Relaxed surfaces of CuNbO3 (C2/m)

Miller indices refer to the conventional cell with roughly a = 9.5 Å, b = 8.4 Å, c = 6.8 Å, beta = 90.9°. A slab's termination, or an adsorbate's site, needn't be the most stable one. Unless it was free, the lattice is the bulk crystal's, which may come from another functional.

A (110) slab with CO added as an adsorbate (1 C, 8 Cu, 8 Nb and 25 O atoms), relaxed in r2SCAN with the first 11 atoms held:
42
Lattice="6.4067 0 0 -0.0403 6.7463 0 0 0 26.6488" pbc="T T F"
O 2.076 5.376 6.084
Cu 1.467 0.289 6.379
O 6.159 4.073 6.526
O 0.803 1.971 6.65
O 3.51 2.991 6.576
Cu 5.502 5.737 6.723
Nb 1.767 3.786 6.873
O 4.914 0.624 6.989
Nb 5.236 2.387 7.156
O 1.769 4.09 8.722
O 5.294 2.676 9.045
O 2.204 6.588 10.155
O 6.128 5.121 10.44
Nb 1.766 4.883 10.487
Cu 1.545 1.377 10.733
Nb 5.238 3.367 10.804
O 3.534 4.112 10.844
Cu 5.495 6.74 11.099
O 0.876 2.987 11.258
O 4.781 1.61 11.624
O 1.546 5.117 12.562
O 5.465 3.753 12.914
Cu 0.797 6.736 13.09
O 2.798 2.61 13.336
Nb 1.106 3.386 13.405
Cu 4.793 5.358 13.463
O 0.2 1.613 13.738
Nb 4.568 1.816 13.665
O 4.111 0.131 14.069
O 1.055 4.036 15.166
O 4.575 2.68 15.411
Nb 1.118 4.495 17.047
O 1.416 6.273 16.958
Nb 4.59 3.036 17.235
Cu 0.82 1.141 17.288
O 5.512 4.895 17.432
O 2.88 3.893 17.532
O 0.168 2.779 17.636
Cu 4.844 6.572 17.719
O 4.232 1.475 18.081
C 1.058 4.869 19.474
O 0.986 5.026 20.585

A (110) slab with CO added as an adsorbate (1 C, 8 Cu, 8 Nb and 25 O atoms), relaxed in r2SCAN with the first 11 atoms held:
42
Lattice="6.4067 0 0 -0.0403 6.7463 0 0 0 26.6488" pbc="T T F"
O 2.076 5.376 6.084
Cu 1.467 0.289 6.379
O 6.159 4.073 6.526
O 0.803 1.971 6.65
O 3.51 2.991 6.576
Cu 5.502 5.737 6.723
Nb 1.767 3.786 6.873
O 4.914 0.624 6.989
Nb 5.236 2.387 7.156
O 1.769 4.09 8.722
O 5.294 2.676 9.045
O 2.23 6.618 10.075
O 6.131 5.127 10.44
Nb 1.75 4.936 10.458
Cu 1.555 1.387 10.697
Nb 5.207 3.358 10.811
O 3.522 4.122 10.817
Cu 5.542 0.003 11.104
O 0.889 2.992 11.25
O 4.804 1.624 11.636
O 1.579 5.141 12.525
O 5.477 3.763 12.913
Cu 0.873 0.012 13.058
O 2.846 2.63 13.335
Nb 1.156 3.376 13.318
Cu 4.827 5.375 13.466
O 0.246 1.632 13.732
Nb 4.622 1.869 13.739
O 4.192 0.163 14.08
O 1.071 4.088 15.084
O 4.586 2.679 15.476
Nb 1.079 4.37 16.957
O 1.435 6.12 17.196
O 5.534 4.789 17.343
Nb 4.542 2.959 17.351
Cu 0.848 1.018 17.479
O 2.795 3.732 17.577
O 0.175 2.685 17.689
Cu 4.843 6.426 17.663
O 4.202 1.294 17.978
C 4.711 3.409 19.792
O 4.86 3.52 20.901

A (110) slab with H2O added as an adsorbate (8 Cu, 2 H, 8 Nb and 25 O atoms), relaxed in r2SCAN with the first 11 atoms held:
43
Lattice="6.4067 0 0 -0.0403 6.7463 0 0 0 26.6488" pbc="T T F"
O 2.076 5.376 6.084
Cu 1.467 0.289 6.379
O 6.159 4.073 6.526
O 0.803 1.971 6.65
O 3.51 2.991 6.576
Cu 5.502 5.737 6.723
Nb 1.767 3.786 6.873
O 4.914 0.624 6.989
Nb 5.236 2.387 7.156
O 1.769 4.09 8.722
O 5.294 2.676 9.045
O 2.201 6.598 10.122
O 6.125 5.139 10.421
Nb 1.772 4.898 10.483
Cu 1.568 1.392 10.714
Nb 5.249 3.398 10.79
O 3.533 4.116 10.834
Cu 5.548 0.019 11.089
O 0.873 2.988 11.246
O 4.785 1.63 11.622
O 1.547 5.125 12.543
O 5.475 3.783 12.899
Cu 0.791 6.738 13.087
O 2.8 2.621 13.319
Nb 1.103 3.389 13.396
Cu 4.793 5.38 13.467
Nb 4.568 1.826 13.641
O 0.207 1.627 13.737
O 4.127 0.151 14.102
O 1.069 4.052 15.151
O 4.574 2.736 15.371
O 1.4 6.324 16.873
Nb 1.104 4.545 17.025
Cu 0.798 1.193 17.209
Nb 4.591 3.093 17.191
O 5.513 4.952 17.351
O 2.879 3.936 17.532
O 0.16 2.829 17.62
Cu 4.846 6.632 17.651
O 4.222 1.524 18.033
O 1.201 5.01 19.353
H 1.374 5.961 19.387
H 2.035 4.592 19.601

A (110) slab with H2O added as an adsorbate (8 Cu, 2 H, 8 Nb and 25 O atoms), relaxed in r2SCAN with the first 11 atoms held:
43
Lattice="6.4067 0 0 -0.0403 6.7463 0 0 0 26.6488" pbc="T T F"
O 2.076 5.376 6.084
Cu 1.467 0.289 6.379
O 6.159 4.073 6.526
O 0.803 1.971 6.65
O 3.51 2.991 6.576
Cu 5.502 5.737 6.723
Nb 1.767 3.786 6.873
O 4.914 0.624 6.989
Nb 5.236 2.387 7.156
O 1.769 4.09 8.722
O 5.294 2.676 9.045
O 2.244 6.693 9.888
Nb 1.733 5.052 10.398
O 6.128 5.165 10.402
Cu 1.569 1.421 10.62
Nb 5.171 3.391 10.8
O 3.51 4.173 10.763
Cu 5.558 0.055 11.089
O 0.914 3.019 11.222
O 4.841 1.677 11.647
O 1.62 5.213 12.416
O 5.502 3.811 12.9
Cu 0.932 0.084 12.996
Nb 1.224 3.388 13.185
O 2.934 2.742 13.381
Cu 4.858 5.43 13.436
O 0.339 1.705 13.742
Nb 4.7 1.973 13.835
O 4.303 0.236 14.072
O 1.078 4.364 14.869
O 4.662 2.606 15.594
Nb 1.068 4.646 16.701
O 5.427 5.064 16.74
O 2.803 3.977 17.196
O 1.348 6.373 17.166
Cu 4.801 6.685 17.268
Cu 0.851 1.328 17.394
Nb 4.606 3.442 17.41
O 0.236 3.049 17.584
O 4.202 1.478 18.01
H 4.155 1.421 18.97
O 4.526 3.813 19.321
H 3.721 4.082 19.768

A (110) slab with H2O added as an adsorbate (8 Cu, 2 H, 8 Nb and 25 O atoms), relaxed in r2SCAN with the first 11 atoms held:
43
Lattice="6.4067 0 0 -0.0403 6.7463 0 0 0 26.6488" pbc="T T F"
O 2.076 5.376 6.084
Cu 1.467 0.289 6.379
O 6.159 4.073 6.526
O 0.803 1.971 6.65
O 3.51 2.991 6.576
Cu 5.502 5.737 6.723
Nb 1.767 3.786 6.873
O 4.914 0.624 6.989
Nb 5.236 2.387 7.156
O 1.769 4.09 8.722
O 5.294 2.676 9.045
O 2.207 6.587 10.153
O 6.13 5.12 10.442
Nb 1.768 4.883 10.487
Cu 1.546 1.376 10.729
Nb 5.239 3.366 10.804
O 3.536 4.111 10.843
Cu 5.499 6.74 11.104
O 0.877 2.985 11.254
O 4.786 1.61 11.628
O 1.55 5.116 12.562
O 5.47 3.753 12.914
Cu 0.801 6.733 13.098
O 2.798 2.597 13.322
Nb 1.111 3.382 13.399
Cu 4.805 5.359 13.472
O 0.2 1.611 13.745
Nb 4.571 1.818 13.667
O 4.128 0.133 14.085
O 1.072 4.017 15.161
O 4.558 2.709 15.405
O 1.397 6.292 16.821
Nb 1.138 4.518 17.034
Cu 0.805 1.163 17.156
Nb 4.602 3.069 17.226
O 2.904 3.956 17.538
O 5.528 4.922 17.454
O 0.177 2.795 17.571
Cu 4.854 6.602 17.713
O 4.238 1.506 18.08
O 1.143 5.018 19.334
H 0.407 5.638 19.437
H 1.948 5.521 19.506

A (110) slab with H2O added as an adsorbate (8 Cu, 2 H, 8 Nb and 25 O atoms), relaxed in r2SCAN with the first 11 atoms held:
43
Lattice="6.4067 0 0 -0.0403 6.7463 0 0 0 26.6488" pbc="T T F"
O 2.076 5.376 6.084
Cu 1.467 0.289 6.379
O 6.159 4.073 6.526
O 0.803 1.971 6.65
O 3.51 2.991 6.576
Cu 5.502 5.737 6.723
Nb 1.767 3.786 6.873
O 4.914 0.624 6.989
Nb 5.236 2.387 7.156
O 1.769 4.09 8.722
O 5.294 2.676 9.045
O 2.231 6.621 10.071
O 6.132 5.127 10.44
Nb 1.75 4.94 10.456
Cu 1.555 1.389 10.697
Nb 5.207 3.358 10.81
O 3.522 4.123 10.817
Cu 5.543 0.005 11.104
O 0.89 2.994 11.252
O 4.807 1.625 11.639
O 1.579 5.145 12.521
O 5.476 3.763 12.916
Cu 0.876 0.017 13.057
O 2.851 2.639 13.343
Nb 1.158 3.38 13.316
Cu 4.825 5.375 13.461
O 0.249 1.636 13.737
Nb 4.624 1.873 13.744
O 4.191 0.165 14.069
O 1.069 4.114 15.073
O 4.589 2.654 15.496
Nb 1.085 4.389 16.947
O 1.442 6.137 17.21
O 5.531 4.808 17.335
Nb 4.569 2.98 17.363
Cu 0.856 1.037 17.465
O 2.804 3.754 17.556
O 0.194 2.708 17.665
Cu 4.862 6.459 17.674
O 4.241 1.329 18.063
O 4.541 3.454 19.713
H 3.804 4.064 19.829
H 4.21 2.588 19.988

A (110) slab (8 Cu, 8 Nb and 24 O atoms), relaxed in r2SCAN with the first 11 atoms held:
40
Lattice="6.4067 0 0 -0.0403 6.7463 0 0 0 26.6488" pbc="T T F"
O 2.076 5.376 6.084
Cu 1.467 0.289 6.379
O 6.159 4.073 6.526
O 0.803 1.971 6.65
O 3.51 2.991 6.576
Cu 5.502 5.737 6.723
Nb 1.767 3.786 6.873
O 4.914 0.624 6.989
Nb 5.236 2.387 7.156
O 1.769 4.09 8.722
O 5.294 2.676 9.045
O 2.215 6.603 10.119
O 6.13 5.123 10.44
Nb 1.76 4.908 10.474
Cu 1.551 1.384 10.718
Nb 5.224 3.362 10.808
O 3.529 4.117 10.833
Cu 5.54 -0.001 11.1
O 0.883 2.991 11.259
O 4.794 1.618 11.631
O 1.559 5.132 12.543
O 5.469 3.757 12.916
Cu 0.855 0.004 13.075
O 2.824 2.632 13.342
Nb 1.129 3.386 13.366
Cu 4.802 5.365 13.456
O 0.223 1.626 13.735
Nb 4.595 1.844 13.703
O 4.141 0.147 14.054
O 1.058 4.072 15.129
O 4.581 2.66 15.455
Nb 1.116 4.368 17.016
O 1.439 6.131 17.176
Nb 4.586 2.969 17.304
Cu 0.853 1.019 17.447
O 5.55 4.783 17.524
O 0.194 2.682 17.649
O 2.842 3.764 17.598
Cu 4.885 6.465 17.796
O 4.278 1.379 18.095
